Relaxed structures: Fd-3m MgSc2S4(110) on Fm-3m LiBr(110)

1 cell of MgSc2S4(110) on 4 of LiBr(110), with [1-10] along [1-10]; the film is strained by +2.3% and +2.3% in the plane and −1.8% along its normal. The learned potential PET-MAD placed the film on the substrate, for up to three pairs of terminations. DFT then relaxed up to 6 Å on each side of the interface, with the rest of the substrate held and the rest of the film rigid, and the same atoms of each slab alone.

The interface (40 Br, 40 Li, 10 Mg, 40 S and 20 Sc atoms), relaxed in r2SCAN+rVV10:
150
Lattice="7.6956 0 0 0 10.8832 0 0 0 51.2" pbc="T T F"
Br 1.933 5.436 6.757
Br 5.78 5.436 6.757
Br 1.933 10.878 6.757
Br 5.78 10.878 6.757
Li 1.927 2.721 7.131
Li 5.775 2.721 7.131
Li 1.927 8.163 7.131
Li 5.775 8.163 7.131
Li 0.011 0.007 8.529
Li 3.859 0.007 8.529
Li 0.011 5.448 8.529
Li 3.859 5.448 8.529
Br 0.003 2.724 8.756
Br 3.851 2.724 8.756
Br 0.003 8.165 8.756
Br 3.851 8.165 8.756
Br 1.923 5.437 10.64
Br 5.771 5.437 10.64
Br 1.923 10.878 10.64
Br 5.771 10.878 10.64
Li 1.925 2.723 10.727
Li 5.773 2.723 10.727
Li 1.925 8.165 10.727
Li 5.773 8.165 10.727
Li 0 0 12.55
Li 3.848 0 12.55
Br 0 2.721 12.55
Br 3.848 2.721 12.55
Li 0 5.442 12.55
Li 3.848 5.442 12.55
Br 0 8.162 12.55
Br 3.848 8.162 12.55
Br 1.924 0 14.474
Br 5.772 0 14.474
Li 1.924 2.721 14.474
Li 5.772 2.721 14.474
Br 1.924 5.442 14.474
Br 5.772 5.442 14.474
Li 1.924 8.162 14.474
Li 5.772 8.162 14.474
Li 0 0 16.398
Li 3.848 0 16.398
Br 0 2.721 16.398
Br 3.848 2.721 16.398
Li 0 5.442 16.398
Li 3.848 5.442 16.398
Br 0 8.162 16.398
Br 3.848 8.162 16.398
Br 1.924 0 18.321
Br 5.772 0 18.321
Li 1.924 2.721 18.321
Li 5.772 2.721 18.321
Br 1.924 5.442 18.321
Br 5.772 5.442 18.321
Li 1.924 8.162 18.321
Li 5.772 8.162 18.321
Li 3.894 0.051 20.204
Li 7.64 0.057 20.204
Br 3.86 2.734 20.22
Br 7.678 2.734 20.219
Li 3.885 5.409 20.247
Li 7.656 5.413 20.238
Br 3.853 8.157 20.224
Br 7.681 8.158 20.223
Br 1.914 10.864 22.028
Br 1.915 5.48 22.078
Li 1.917 8.164 22.091
Li 5.765 8.15 22.058
Li 1.913 2.728 22.247
Br 5.757 10.844 22.201
Li 5.758 2.737 22.309
Br 5.762 5.505 22.334
Li 0.205 0.149 23.888
Li 3.574 0.159 23.927
Br 3.832 2.661 24.015
Br 7.689 2.655 24.012
Li 0.271 5.165 24.068
Li 3.535 5.169 24.082
Br 3.816 8.301 24.07
Br 7.693 8.304 24.061
S 1.896 5.619 25.845
Sc 1.901 8.05 25.94
S 1.9 10.742 26.049
Mg 1.895 3.972 27.62
S 3.881 2.521 27.761
S 7.603 2.523 27.759
S 0.093 8.358 27.757
S 3.7 8.355 27.764
Sc 0.199 0.109 27.919
Sc 3.596 0.106 27.923
Mg 5.747 7.261 28.329
S 5.746 0.025 29.352
Sc 5.743 2.672 29.403
Sc 1.894 8.05 29.609
S 5.741 5.295 29.651
S 1.893 5.502 29.674
S 1.895 10.714 29.697
S 3.962 2.82 31.412
S 7.52 2.818 31.413
Sc 3.813 5.384 31.421
Sc 7.668 5.383 31.42
S 0.052 8.019 31.411
S 3.732 8.019 31.414
Mg 5.74 9.518 31.42
Mg 1.893 1.512 31.509
S 5.741 5.319 33.165
S 1.892 5.55 33.169
Sc 5.739 2.713 33.258
Sc 1.891 8.157 33.263
S 5.739 0.108 33.352
S 1.894 10.761 33.356
S 3.921 2.593 35.106
S 7.559 2.597 35.106
Mg 1.894 4.038 35.106
Mg 5.741 6.827 35.106
S 0.069 8.277 35.107
S 3.713 8.271 35.107
Sc 3.819 10.873 35.107
Sc 7.662 10.88 35.107
S 5.74 0.108 36.861
Sc 1.891 8.154 36.95
S 1.894 10.761 36.857
Sc 5.739 2.715 36.954
S 5.741 5.319 37.048
S 1.891 5.549 37.044
Mg 1.893 1.385 38.798
S 3.917 2.835 38.799
S 7.561 2.829 38.799
Sc 3.815 5.438 38.798
Sc 7.667 5.431 38.799
S 0.073 8.034 38.798
S 3.711 8.039 38.798
Mg 5.742 9.48 38.798
S 5.739 5.28 40.548
S 1.892 5.533 40.559
Sc 1.891 8.059 40.572
S 1.894 10.685 40.611
Sc 5.739 2.667 40.788
S 5.74 0.045 40.88
Mg 5.743 7.062 42.062
Sc 0.176 0.139 42.37
Sc 3.611 0.132 42.371
S 0.015 8.349 42.436
S 3.767 8.339 42.436
S 3.855 2.553 42.477
S 7.624 2.561 42.476
Mg 1.893 4.079 42.721
Sc 1.89 8.026 44.024
S 1.891 10.604 44.193
S 1.883 5.749 44.467

The strained slab of Fd-3m MgSc2S4(110) alone (10 Mg, 40 S and 20 Sc atoms), relaxed in r2SCAN+rVV10:
70
Lattice="7.6956 0 0 0 10.8832 0 0 0 32" pbc="T T F"
S 1.884 5.779 6.636
S 1.89 10.632 6.931
Sc 1.889 8.046 7.112
Mg 1.89 4.109 8.387
S 3.851 2.57 8.601
S 7.625 2.571 8.602
S 0.031 8.367 8.716
S 3.749 8.365 8.714
Sc 0.203 0.148 8.753
Sc 3.579 0.146 8.752
Mg 5.739 7.111 9.1
S 5.739 0.065 10.197
Sc 5.738 2.681 10.242
S 5.738 5.28 10.561
S 1.891 5.534 10.561
Sc 1.89 8.084 10.585
S 1.892 10.743 10.555
S 3.963 2.817 12.29
S 7.512 2.815 12.29
Sc 3.804 5.373 12.315
Sc 7.673 5.371 12.314
S 0.042 8.026 12.327
S 3.738 8.027 12.328
Mg 5.738 9.551 12.267
Mg 1.891 1.512 12.391
Sc 5.737 2.709 14.149
S 5.739 5.315 14.056
S 1.89 5.546 14.06
S 5.737 0.104 14.243
Sc 1.889 8.153 14.153
S 1.892 10.757 14.247
S 3.919 2.589 15.997
S 7.557 2.593 15.997
Mg 1.892 4.034 15.997
Mg 5.739 6.822 15.997
S 0.068 8.273 15.998
S 3.711 8.267 15.998
Sc 3.817 10.869 15.998
Sc 7.661 10.876 15.998
S 1.892 10.757 17.748
S 5.738 0.104 17.752
Sc 5.737 2.711 17.845
Sc 1.89 8.15 17.84
S 5.739 5.315 17.938
S 1.889 5.545 17.935
Mg 1.891 1.381 19.689
S 3.915 2.831 19.69
S 7.559 2.825 19.689
Sc 3.813 5.434 19.689
Sc 7.665 5.427 19.69
S 0.071 8.03 19.689
S 3.709 8.034 19.689
Mg 5.74 9.476 19.689
S 5.737 5.276 21.439
S 1.89 5.529 21.45
Sc 1.889 8.056 21.463
S 1.892 10.681 21.502
Sc 5.737 2.663 21.679
S 5.738 0.041 21.77
Mg 5.741 7.058 22.953
Sc 0.174 0.135 23.261
Sc 3.609 0.128 23.262
S 0.013 8.345 23.327
S 3.766 8.335 23.327
S 3.853 2.549 23.368
S 7.623 2.557 23.367
Mg 1.891 4.075 23.611
Sc 1.888 8.022 24.915
S 1.889 10.6 25.084
S 1.881 5.745 25.358
